Relaxed crystal structures

CeOs4B4 (P42/n), relaxed in r2SCAN:
{"group": "P4_2/n", "origin": 2, "cell": {"a": 7.551, "c": 3.998}, "sites": [["Ce", "2a", 0.25, 0.25, 0.25], ["Os", "8g", 0.1056, 0.6418, 0.1397], ["B", "8g", 0.0313, 0.9131, 0.1392]]}
